Relaxed structures from a DFT study of MoF6 adsorbed on Mo(110) precovered with 5.3 H per nm²

They can include metastable forms and reference structures, such as a clean host or a free molecule. Learned potentials proposed many of the starting structures, and made any amorphous part.

A slab (F6H6Mo65, net moment 1.5 μB), relaxed in rev-vdW-DF2 with the first 32 atoms held:
77
Lattice="10.9074 0 0 -3.6358 10.2836 0 0 0 25" pbc="T T F"
Mo 0 0 6
Mo 2.727 0 6
Mo 5.454 0 6
Mo 8.181 0 6
Mo -0.909 2.571 6
Mo 1.818 2.571 6
Mo 4.545 2.571 6
Mo 7.272 2.571 6
Mo -1.818 5.142 6
Mo 0.909 5.142 6
Mo 3.636 5.142 6
Mo 6.363 5.142 6
Mo -2.727 7.713 6
Mo 0 7.713 6
Mo 2.727 7.713 6
Mo 5.454 7.713 6
Mo 0.909 1.285 8.226
Mo 3.636 1.285 8.226
Mo 6.363 1.285 8.226
Mo 9.089 1.285 8.226
Mo 0 3.856 8.226
Mo 2.727 3.856 8.226
Mo 5.454 3.856 8.226
Mo 8.181 3.856 8.226
Mo -0.909 6.427 8.226
Mo 1.818 6.427 8.226
Mo 4.545 6.427 8.226
Mo 7.272 6.427 8.226
Mo -1.818 8.998 8.226
Mo 0.909 8.998 8.226
Mo 3.636 8.998 8.226
Mo 6.363 8.998 8.226
Mo 6.37 5.145 10.442
Mo -0.908 10.273 10.444
Mo 5.437 0.013 10.473
Mo 8.173 0.007 10.455
Mo 1.835 2.559 10.46
Mo 4.527 2.584 10.491
Mo 7.256 2.589 10.451
Mo 9.993 2.567 10.461
Mo -1.817 5.138 10.465
Mo 0.931 5.129 10.455
Mo 3.656 5.132 10.472
Mo 0.003 7.707 10.451
Mo 2.733 7.714 10.465
Mo 5.455 7.71 10.461
Mo 8.178 7.708 10.469
Mo 7.264 10.277 10.467
Mo 0.935 1.22 12.596
Mo 6.377 1.285 12.586
Mo 9.073 1.29 12.634
Mo 0.045 3.817 12.598
Mo 8.181 3.873 12.614
Mo -0.857 6.412 12.618
Mo 1.824 6.422 12.604
Mo 4.589 6.438 12.586
Mo 7.287 6.454 12.632
Mo -1.792 8.95 12.622
Mo 0.853 8.996 12.601
Mo 3.639 9.004 12.639
Mo 6.354 9.012 12.646
Mo 3.576 1.288 12.688
Mo 2.685 3.873 12.71
Mo 5.471 3.869 12.677
H 10.351 0.396 13.737
H 9.468 2.97 13.703
H 8.57 5.528 13.715
H 3.292 7.33 13.7
H 2.327 9.911 13.702
H 7.628 8.109 13.754
F 3.896 1.419 14.782
F 5.398 3.591 14.783
F 2.788 3.826 14.812
Mo 4.046 2.929 16.149
F 2.59 2.189 17.028
F 5.355 2.021 17.121
F 4.252 4.525 17.076

A slab (F6H6Mo65, net moment 1.6 μB), relaxed in rev-vdW-DF2 with the first 32 atoms held:
77
Lattice="10.9074 0 0 -3.6358 10.2836 0 0 0 25" pbc="T T F"
Mo 0 0 6
Mo 2.727 0 6
Mo 5.454 0 6
Mo 8.181 0 6
Mo -0.909 2.571 6
Mo 1.818 2.571 6
Mo 4.545 2.571 6
Mo 7.272 2.571 6
Mo -1.818 5.142 6
Mo 0.909 5.142 6
Mo 3.636 5.142 6
Mo 6.363 5.142 6
Mo -2.727 7.713 6
Mo 0 7.713 6
Mo 2.727 7.713 6
Mo 5.454 7.713 6
Mo 0.909 1.285 8.226
Mo 3.636 1.285 8.226
Mo 6.363 1.285 8.226
Mo 9.089 1.285 8.226
Mo 0 3.856 8.226
Mo 2.727 3.856 8.226
Mo 5.454 3.856 8.226
Mo 8.181 3.856 8.226
Mo -0.909 6.427 8.226
Mo 1.818 6.427 8.226
Mo 4.545 6.427 8.226
Mo 7.272 6.427 8.226
Mo -1.818 8.998 8.226
Mo 0.909 8.998 8.226
Mo 3.636 8.998 8.226
Mo 6.363 8.998 8.226
Mo 3.643 5.154 10.448
Mo 7.267 10.27 10.441
Mo 2.718 0.003 10.46
Mo 5.436 0.01 10.466
Mo -0.894 2.563 10.455
Mo 1.83 2.56 10.502
Mo 4.536 2.57 10.456
Mo 7.272 2.566 10.457
Mo -1.791 5.135 10.457
Mo 0.92 5.12 10.476
Mo 6.368 5.14 10.461
Mo -2.718 7.712 10.454
Mo 0.004 7.712 10.473
Mo 2.731 7.711 10.455
Mo 5.455 7.709 10.463
Mo 4.549 10.279 10.462
Mo 0.92 1.244 12.616
Mo 9.1 1.19 12.575
Mo 6.326 1.302 12.625
Mo 8.238 3.817 12.609
Mo 2.82 3.886 12.615
Mo 5.493 3.881 12.612
Mo -0.908 6.394 12.635
Mo 1.911 6.42 12.617
Mo 4.571 6.449 12.612
Mo 7.287 6.412 12.621
Mo -1.859 9.007 12.587
Mo 0.866 9.033 12.631
Mo 3.657 8.966 12.644
Mo 6.374 8.952 12.606
Mo 3.686 1.246 12.75
Mo -0.072 3.832 12.688
H 7.63 0.371 13.71
H 6.761 2.969 13.717
H 0.417 5.502 13.708
H 5.833 5.549 13.744
H -0.585 8.085 13.695
H 2.178 8.111 13.711
F 0.547 2.485 14.441
F 3.371 1.453 14.798
F 2.651 3.926 14.766
Mo 2.026 2.503 16.014
F 1.31 0.836 16.364
F 0.896 3.661 16.955
F 3.385 2.761 17.257

A slab (F6H6Mo65, net moment 1.6 μB), relaxed in rev-vdW-DF2 with the first 32 atoms held:
77
Lattice="10.9074 0 0 -3.6358 10.2836 0 0 0 25" pbc="T T F"
Mo 0 0 6
Mo 2.727 0 6
Mo 5.454 0 6
Mo 8.181 0 6
Mo -0.909 2.571 6
Mo 1.818 2.571 6
Mo 4.545 2.571 6
Mo 7.272 2.571 6
Mo -1.818 5.142 6
Mo 0.909 5.142 6
Mo 3.636 5.142 6
Mo 6.363 5.142 6
Mo -2.727 7.713 6
Mo 0 7.713 6
Mo 2.727 7.713 6
Mo 5.454 7.713 6
Mo 0.909 1.285 8.226
Mo 3.636 1.285 8.226
Mo 6.363 1.285 8.226
Mo 9.089 1.285 8.226
Mo 0 3.856 8.226
Mo 2.727 3.856 8.226
Mo 5.454 3.856 8.226
Mo 8.181 3.856 8.226
Mo -0.909 6.427 8.226
Mo 1.818 6.427 8.226
Mo 4.545 6.427 8.226
Mo 7.272 6.427 8.226
Mo -1.818 8.998 8.226
Mo 0.909 8.998 8.226
Mo 3.636 8.998 8.226
Mo 6.363 8.998 8.226
Mo -0.904 2.562 10.448
Mo 6.37 5.152 10.44
Mo 2.737 7.711 10.447
Mo 0.002 0.003 10.464
Mo 5.452 0.011 10.467
Mo 8.168 0.005 10.467
Mo 1.818 2.558 10.461
Mo 4.535 2.586 10.482
Mo 7.254 2.578 10.478
Mo -1.813 5.132 10.463
Mo 0.938 5.122 10.467
Mo 3.65 5.126 10.454
Mo -2.727 7.711 10.462
Mo 0.006 7.703 10.47
Mo 5.457 7.714 10.46
Mo -0.919 10.273 10.457
Mo 6.332 1.243 12.64
Mo 0.902 1.255 12.606
Mo 3.622 1.266 12.614
Mo 9.098 1.28 12.635
Mo 0.053 3.807 12.629
Mo 5.491 3.916 12.637
Mo 8.165 3.905 12.586
Mo -0.904 6.431 12.644
Mo 1.877 6.378 12.605
Mo 7.337 6.442 12.59
Mo 4.582 6.454 12.597
Mo 0.932 8.915 12.582
Mo 3.623 8.988 12.637
Mo 6.401 8.97 12.621
Mo 2.73 3.845 12.735
Mo -1.824 8.978 12.655
H 2.172 0.359 13.734
H 7.653 0.375 13.732
H 9.462 2.97 13.686
H 0.392 5.488 13.717
H 4.902 8.082 13.745
H -0.541 8.079 13.753
F 4.869 1.324 14.471
F 2.968 3.651 14.8
F 5.547 3.789 14.776
Mo 4.396 2.728 16.02
F 3.056 1.518 16.407
F 5.858 2.052 16.97
F 4.201 4.116 17.245

A slab (F6H6Mo65, net moment 1.6 μB), relaxed in rev-vdW-DF2 with the first 32 atoms held:
77
Lattice="10.9074 0 0 -3.6358 10.2836 0 0 0 25" pbc="T T F"
Mo 0 0 6
Mo 2.727 0 6
Mo 5.454 0 6
Mo 8.181 0 6
Mo -0.909 2.571 6
Mo 1.818 2.571 6
Mo 4.545 2.571 6
Mo 7.272 2.571 6
Mo -1.818 5.142 6
Mo 0.909 5.142 6
Mo 3.636 5.142 6
Mo 6.363 5.142 6
Mo -2.727 7.713 6
Mo 0 7.713 6
Mo 2.727 7.713 6
Mo 5.454 7.713 6
Mo 0.909 1.285 8.226
Mo 3.636 1.285 8.226
Mo 6.363 1.285 8.226
Mo 9.089 1.285 8.226
Mo 0 3.856 8.226
Mo 2.727 3.856 8.226
Mo 5.454 3.856 8.226
Mo 8.181 3.856 8.226
Mo -0.909 6.427 8.226
Mo 1.818 6.427 8.226
Mo 4.545 6.427 8.226
Mo 7.272 6.427 8.226
Mo -1.818 8.998 8.226
Mo 0.909 8.998 8.226
Mo 3.636 8.998 8.226
Mo 6.363 8.998 8.226
Mo 3.644 5.151 10.445
Mo 7.267 10.276 10.442
Mo 2.721 0.009 10.47
Mo 5.447 0.009 10.452
Mo -0.892 2.559 10.461
Mo 1.81 2.575 10.503
Mo 4.533 2.574 10.459
Mo 7.269 2.561 10.46
Mo -1.789 5.125 10.458
Mo 0.919 5.13 10.47
Mo 6.368 5.136 10.463
Mo -2.72 7.71 10.458
Mo 0.005 7.71 10.455
Mo 2.734 7.717 10.453
Mo 5.452 7.707 10.468
Mo 4.541 10.278 10.471
Mo 3.662 1.224 12.648
Mo 9.142 1.212 12.591
Mo 0.885 1.252 12.623
Mo 6.31 1.285 12.638
Mo 8.235 3.812 12.602
Mo 2.796 3.901 12.608
Mo 5.48 3.872 12.614
Mo -0.884 6.395 12.631
Mo 1.887 6.442 12.596
Mo 7.304 6.379 12.619
Mo 4.565 6.453 12.637
Mo 6.388 8.933 12.618
Mo -1.863 8.953 12.573
Mo 0.898 8.993 12.611
Mo 3.607 9 12.646
Mo -0.066 3.839 12.763
H 7.631 0.388 13.711
H 6.76 2.951 13.705
H 5.83 5.53 13.741
H 0.44 5.581 13.72
H -0.572 8.078 13.701
H 4.893 8.1 13.751
F 2.263 1.278 14.446
F 0.28 3.262 14.777
F 2.795 3.788 14.758
Mo 1.8 2.627 16.044
F 0.605 1.305 16.536
F 3.349 2.118 16.962
F 1.498 4.013 17.25

A slab (F6H6Mo65, net moment 1.5 μB), relaxed in rev-vdW-DF2 with the first 32 atoms held:
77
Lattice="10.9074 0 0 -3.6358 10.2836 0 0 0 25" pbc="T T F"
Mo 0 0 6
Mo 2.727 0 6
Mo 5.454 0 6
Mo 8.181 0 6
Mo -0.909 2.571 6
Mo 1.818 2.571 6
Mo 4.545 2.571 6
Mo 7.272 2.571 6
Mo -1.818 5.142 6
Mo 0.909 5.142 6
Mo 3.636 5.142 6
Mo 6.363 5.142 6
Mo -2.727 7.713 6
Mo 0 7.713 6
Mo 2.727 7.713 6
Mo 5.454 7.713 6
Mo 0.909 1.285 8.226
Mo 3.636 1.285 8.226
Mo 6.363 1.285 8.226
Mo 9.089 1.285 8.226
Mo 0 3.856 8.226
Mo 2.727 3.856 8.226
Mo 5.454 3.856 8.226
Mo 8.181 3.856 8.226
Mo -0.909 6.427 8.226
Mo 1.818 6.427 8.226
Mo 4.545 6.427 8.226
Mo 7.272 6.427 8.226
Mo -1.818 8.998 8.226
Mo 0.909 8.998 8.226
Mo 3.636 8.998 8.226
Mo 6.363 8.998 8.226
Mo 0.93 5.126 10.447
Mo 6.369 5.143 10.433
Mo 5.44 0.017 10.463
Mo 8.173 0.005 10.457
Mo 1.832 2.559 10.462
Mo 4.524 2.584 10.489
Mo 7.256 2.595 10.457
Mo 9.993 2.57 10.462
Mo -1.817 5.136 10.461
Mo 3.656 5.131 10.474
Mo -0.001 7.706 10.458
Mo 2.735 7.715 10.463
Mo 5.457 7.709 10.462
Mo 8.18 7.711 10.469
Mo -0.911 10.273 10.45
Mo 7.263 10.28 10.47
Mo 0.933 1.225 12.599
Mo 6.362 1.274 12.58
Mo 9.077 1.29 12.634
Mo 0.015 3.854 12.604
Mo 8.157 3.899 12.588
Mo -0.839 6.408 12.616
Mo 1.849 6.414 12.602
Mo 4.6 6.434 12.583
Mo 7.3 6.446 12.613
Mo -1.809 8.959 12.641
Mo 0.881 8.992 12.621
Mo 3.638 9.002 12.638
Mo 3.566 1.29 12.685
Mo 2.681 3.874 12.707
Mo 5.481 3.856 12.688
Mo 6.353 9.014 12.65
H 10.348 0.397 13.741
H 9.45 2.991 13.69
H 3.301 7.32 13.699
H 2.343 9.9 13.726
H -0.53 8.09 13.761
H 7.623 8.101 13.757
F 3.871 1.405 14.781
F 5.383 3.585 14.789
F 2.789 3.836 14.808
Mo 4.026 2.917 16.148
F 2.544 2.202 17.001
F 5.346 2.008 17.1
F 4.236 4.491 17.117
